Relaxed structures from a DFT study of CH3C(CH2)C(CH2)CH2 adsorbed on Ru/Si-terminated CsCl-type RuSi(110)

They can include metastable forms and reference structures, such as a clean host or a free molecule. Learned potentials proposed many of the starting structures, and made any amorphous part.

A slab (C6H9Ru32Si32), relaxed in rev-vdW-DF2 with the first 32 atoms held:
79
Lattice="10.1525 0 0 -3.3842 9.5719 0 0 0 22.5" pbc="T T F"
Ru 0.846 1.196 6
Si 3.384 1.196 6
Ru 5.922 1.196 6
Si 8.46 1.196 6
Si 0 3.59 6
Ru 2.538 3.59 6
Si 5.076 3.59 6
Ru 7.614 3.59 6
Ru -0.846 5.982 6
Si 1.692 5.982 6
Ru 4.23 5.982 6
Si 6.768 5.982 6
Si -1.692 8.375 6
Ru 0.846 8.375 6
Si 3.384 8.375 6
Ru 5.922 8.375 6
Si 0 0 8.072
Ru 2.538 0 8.072
Si 5.076 0 8.072
Ru 7.614 0 8.072
Ru -0.846 2.393 8.072
Si 1.692 2.393 8.072
Ru 4.23 2.393 8.072
Si 6.768 2.393 8.072
Si -1.692 4.786 8.072
Ru 0.846 4.786 8.072
Si 3.384 4.786 8.072
Ru 5.922 4.786 8.072
Ru -2.538 7.179 8.072
Si 0 7.179 8.072
Ru 2.538 7.179 8.072
Si 5.076 7.179 8.072
Ru 0.884 1.19 10.106
Ru 5.914 1.2 10.075
Ru 2.54 3.6 10.075
Ru 7.61 3.592 10.077
Ru -0.867 5.999 10.109
Ru 4.237 5.986 10.078
Ru 0.799 8.406 10.129
Ru 5.97 8.351 10.131
Si 3.387 1.205 10.177
Si 8.468 1.19 10.183
Si 0 3.588 10.163
Si 5.071 3.59 10.157
Si 1.703 5.968 10.178
Si 6.766 5.975 10.197
Si 3.389 8.371 10.161
Si -1.712 8.391 10.267
Ru -0.854 2.416 12.112
Ru 4.223 2.41 12.101
Ru 0.85 4.75 12.12
Ru 5.894 4.761 12.11
Ru 2.555 7.176 12.106
Ru 4.188 9.569 12.098
Si 1.663 2.37 12.199
Si 6.766 2.384 12.249
Si 0.055 7.123 12.153
Si 5.085 7.174 12.197
Si 1.692 9.565 12.249
Ru 2.55 0.007 12.336
Si 3.369 4.787 12.274
Si 8.457 4.758 12.257
Ru -2.48 7.107 12.287
Si 10.032 0.097 12.64
C 2.475 0.707 14.483
C -2.324 8.206 14.495
C -0.989 8.864 14.521
C 6.64 9.117 14.507
C 7.688 6.817 14.598
H 1.604 1.335 14.677
H 5.708 8.571 14.706
H 3.418 1.168 14.785
H -1.609 6.191 14.848
H 0.314 7.099 14.792
H 6.714 6.404 14.864
H 1.094 8.662 15.07
H -0.045 0.368 15.231
C 0.148 8.114 15.182
H -0.078 8.023 16.259

A slab (C6H9Ru32Si32), relaxed in rev-vdW-DF2 with the first 32 atoms held:
79
Lattice="10.1525 0 0 -3.3842 9.5719 0 0 0 22.5" pbc="T T F"
Ru 0.846 1.196 6
Si 3.384 1.196 6
Ru 5.922 1.196 6
Si 8.46 1.196 6
Si 0 3.59 6
Ru 2.538 3.59 6
Si 5.076 3.59 6
Ru 7.614 3.59 6
Ru -0.846 5.982 6
Si 1.692 5.982 6
Ru 4.23 5.982 6
Si 6.768 5.982 6
Si -1.692 8.375 6
Ru 0.846 8.375 6
Si 3.384 8.375 6
Ru 5.922 8.375 6
Si 0 0 8.072
Ru 2.538 0 8.072
Si 5.076 0 8.072
Ru 7.614 0 8.072
Ru -0.846 2.393 8.072
Si 1.692 2.393 8.072
Ru 4.23 2.393 8.072
Si 6.768 2.393 8.072
Si -1.692 4.786 8.072
Ru 0.846 4.786 8.072
Si 3.384 4.786 8.072
Ru 5.922 4.786 8.072
Ru -2.538 7.179 8.072
Si 0 7.179 8.072
Ru 2.538 7.179 8.072
Si 5.076 7.179 8.072
Ru 0.884 1.161 10.128
Ru 5.918 1.2 10.077
Ru 2.538 3.582 10.079
Ru 7.608 3.596 10.075
Ru -0.891 6.016 10.129
Ru 4.221 5.977 10.075
Ru 5.942 8.342 10.107
Ru 0.822 8.389 10.109
Si 3.389 1.2 10.197
Si 8.469 1.19 10.182
Si 0.006 3.585 10.161
Si 5.074 3.594 10.157
Si 1.709 5.976 10.178
Si 6.761 5.976 10.177
Si 3.385 8.376 10.163
Si -1.713 8.389 10.267
Ru -0.857 2.431 12.099
Ru 4.244 2.428 12.111
Ru 0.853 4.77 12.107
Ru 5.904 4.786 12.101
Ru 2.571 7.186 12.121
Ru 4.203 9.571 12.112
Si 1.698 2.385 12.198
Si 6.775 2.397 12.249
Si -1.685 4.785 12.248
Si 0.07 7.146 12.155
Si 5.087 7.214 12.199
Si 5.098 0.011 12.258
Si 3.378 4.799 12.274
Ru 7.612 7.164 12.337
Ru -0.763 9.543 12.285
Si 10.016 0.074 12.641
C 0.37 0.261 14.512
C 6.929 6.988 14.484
C -1.92 7.544 14.524
C -1.755 9.023 14.502
C 2.887 0.056 14.601
H 0.566 1.322 14.716
H 6.042 7.591 14.678
H 6.818 5.943 14.784
H 0.184 6.923 14.796
H 2.943 1.113 14.865
H 0.383 9.037 14.851
H -1.018 5.653 15.065
C -0.828 6.729 15.182
H 6.387 9.471 15.228
H -0.822 6.967 16.261

A slab (C6H9Ru32Si32), relaxed in rev-vdW-DF2 with the first 32 atoms held:
79
Lattice="10.1525 0 0 -3.3842 9.5719 0 0 0 22.5" pbc="T T F"
Ru 0.846 1.196 6
Si 3.384 1.196 6
Ru 5.922 1.196 6
Si 8.46 1.196 6
Si 0 3.59 6
Ru 2.538 3.59 6
Si 5.076 3.59 6
Ru 7.614 3.59 6
Ru -0.846 5.982 6
Si 1.692 5.982 6
Ru 4.23 5.982 6
Si 6.768 5.982 6
Si -1.692 8.375 6
Ru 0.846 8.375 6
Si 3.384 8.375 6
Ru 5.922 8.375 6
Si 0 0 8.072
Ru 2.538 0 8.072
Si 5.076 0 8.072
Ru 7.614 0 8.072
Ru -0.846 2.393 8.072
Si 1.692 2.393 8.072
Ru 4.23 2.393 8.072
Si 6.768 2.393 8.072
Si -1.692 4.786 8.072
Ru 0.846 4.786 8.072
Si 3.384 4.786 8.072
Ru 5.922 4.786 8.072
Ru -2.538 7.179 8.072
Si 0 7.179 8.072
Ru 2.538 7.179 8.072
Si 5.076 7.179 8.072
Ru 0.842 1.196 10.084
Ru 5.953 1.175 10.11
Ru 2.538 3.597 10.088
Ru 7.614 3.588 10.085
Ru -0.848 5.991 10.091
Ru 4.196 6.005 10.118
Ru 0.879 8.351 10.124
Ru 5.901 8.393 10.109
Si 3.375 1.205 10.182
Si 8.473 1.215 10.188
Si 0 3.59 10.167
Si 5.078 3.586 10.174
Si 1.686 5.972 10.21
Si 6.778 5.978 10.18
Si -1.696 8.378 10.179
Si 3.385 8.371 10.249
Ru -0.839 2.409 12.12
Ru 4.234 2.408 12.12
Ru 0.821 4.76 12.123
Ru 5.918 4.767 12.116
Ru -2.529 7.186 12.131
Ru -0.863 9.569 12.12
Si 5.034 0.04 12.178
Si 5.124 7.144 12.171
Si -0.004 7.173 12.249
Ru 4.236 9.557 12.24
Si 10.147 0.009 12.263
Si 1.706 2.384 12.283
Si 6.774 2.387 12.274
Si 3.374 4.784 12.252
Si 8.443 4.788 12.279
Ru 2.536 7.177 12.283
C 3.948 9.298 14.433
C 2.21 7.512 14.521
H 1.464 8.303 14.643
H 6.516 0.41 14.696
C 3.575 7.896 14.657
H 8.257 0.037 14.924
H 3.506 5.042 14.888
H 1.895 6.552 14.931
H 6.291 8.193 14.994
C 4.558 6.927 15.183
C 5.876 7.228 15.283
C 4.07 5.587 15.664
H 6.581 6.503 15.692
H 4.915 4.952 15.96
H 3.399 5.702 16.53

A slab (C6H9Ru32Si32), relaxed in rev-vdW-DF2 with the first 32 atoms held:
79
Lattice="10.1525 0 0 -3.3842 9.5719 0 0 0 22.5" pbc="T T F"
Ru 0.846 1.196 6
Si 3.384 1.196 6
Ru 5.922 1.196 6
Si 8.46 1.196 6
Si 0 3.59 6
Ru 2.538 3.59 6
Si 5.076 3.59 6
Ru 7.614 3.59 6
Ru -0.846 5.982 6
Si 1.692 5.982 6
Ru 4.23 5.982 6
Si 6.768 5.982 6
Si -1.692 8.375 6
Ru 0.846 8.375 6
Si 3.384 8.375 6
Ru 5.922 8.375 6
Si 0 0 8.072
Ru 2.538 0 8.072
Si 5.076 0 8.072
Ru 7.614 0 8.072
Ru -0.846 2.393 8.072
Si 1.692 2.393 8.072
Ru 4.23 2.393 8.072
Si 6.768 2.393 8.072
Si -1.692 4.786 8.072
Ru 0.846 4.786 8.072
Si 3.384 4.786 8.072
Ru 5.922 4.786 8.072
Ru -2.538 7.179 8.072
Si 0 7.179 8.072
Ru 2.538 7.179 8.072
Si 5.076 7.179 8.072
Ru 0.812 1.219 10.118
Ru 5.92 1.205 10.091
Ru 2.516 3.607 10.109
Ru 7.647 3.565 10.124
Ru -0.815 5.961 10.11
Ru 4.226 5.982 10.084
Ru 0.846 8.374 10.085
Ru 5.923 8.383 10.088
Si 3.394 1.192 10.18
Si 8.454 1.186 10.21
Si 0 3.585 10.249
Si 5.073 3.592 10.179
Si 1.705 6.001 10.188
Si 6.759 5.991 10.182
Si -1.69 8.372 10.174
Si 3.384 8.376 10.167
Ru 4.24 2.4 12.131
Ru 5.905 4.784 12.12
Ru -2.534 7.194 12.12
Ru 2.545 7.196 12.119
Ru 4.205 9.546 12.123
Ru -0.85 9.553 12.116
Si 1.74 2.358 12.171
Si 6.764 2.387 12.249
Ru 0.852 4.771 12.24
Si 8.418 4.826 12.178
Si 5.059 0.002 12.279
Ru 9.304 2.392 12.283
Si 3.379 4.795 12.262
Si 0.005 7.173 12.274
Si 5.09 7.17 12.283
Si 6.758 9.571 12.252
C 0.566 4.513 14.433
C 8.978 2.728 14.521
H 8.233 3.519 14.642
C 0.191 3.111 14.657
H -0.25 5.197 14.697
H 0.121 0.257 14.887
H 8.663 1.768 14.931
H 1.49 4.823 14.925
H 2.907 3.406 14.994
C 1.174 2.141 15.184
C 2.492 2.441 15.283
C 0.685 0.801 15.663
H 3.196 1.716 15.692
H 1.529 0.165 15.959
H 0.014 0.916 16.529

A slab (C6H9Ru32Si32), relaxed in rev-vdW-DF2 with the first 32 atoms held:
79
Lattice="10.1525 0 0 -3.3842 9.5719 0 0 0 22.5" pbc="T T F"
Ru 0.846 1.196 6
Si 3.384 1.196 6
Ru 5.922 1.196 6
Si 8.46 1.196 6
Si 0 3.59 6
Ru 2.538 3.59 6
Si 5.076 3.59 6
Ru 7.614 3.59 6
Ru -0.846 5.982 6
Si 1.692 5.982 6
Ru 4.23 5.982 6
Si 6.768 5.982 6
Si -1.692 8.375 6
Ru 0.846 8.375 6
Si 3.384 8.375 6
Ru 5.922 8.375 6
Si 0 0 8.072
Ru 2.538 0 8.072
Si 5.076 0 8.072
Ru 7.614 0 8.072
Ru -0.846 2.393 8.072
Si 1.692 2.393 8.072
Ru 4.23 2.393 8.072
Si 6.768 2.393 8.072
Si -1.692 4.786 8.072
Ru 0.846 4.786 8.072
Si 3.384 4.786 8.072
Ru 5.922 4.786 8.072
Ru -2.538 7.179 8.072
Si 0 7.179 8.072
Ru 2.538 7.179 8.072
Si 5.076 7.179 8.072
Ru 0.879 1.173 10.108
Ru 5.917 1.199 10.079
Ru 2.536 3.595 10.081
Ru 7.612 3.588 10.084
Ru -0.891 5.998 10.112
Ru 4.228 5.987 10.082
Ru 5.965 8.347 10.137
Ru 0.826 8.392 10.102
Si 3.39 1.208 10.183
Si 8.452 1.209 10.176
Si 0.003 3.587 10.171
Si 5.077 3.59 10.156
Si 1.683 5.993 10.18
Si 6.768 5.976 10.208
Si 3.373 8.382 10.171
Si -1.685 8.348 10.27
Ru 7.601 0.01 12.11
Ru -0.845 2.408 12.119
Ru 4.237 2.414 12.109
Ru 0.838 4.778 12.111
Ru 5.899 4.752 12.114
Ru 2.571 7.176 12.118
Si -0.018 0.049 12.178
Si 5.085 0.012 12.216
Si -1.694 4.793 12.198
Si 5.067 7.166 12.214
Ru -0.825 9.563 12.23
Si 1.692 2.397 12.279
Si 6.777 2.381 12.287
Si 3.372 4.779 12.259
Ru 7.601 7.169 12.345
Si 0.099 7.163 12.493
C 6.869 7.676 14.457
C -0.817 9.319 14.464
C -2.02 7.056 14.603
C -0.786 7.878 14.643
H 6.751 8.752 14.589
C 0.461 7.204 14.663
H 1.653 0.242 14.806
H 3.458 0.251 14.849
H 5.995 7.106 14.783
H 1.363 7.794 14.839
H -1.197 5.027 14.902
H 0.522 6.165 14.981
H 7.208 5.179 15.142
C -1.984 5.697 15.275
H -1.813 5.841 16.357
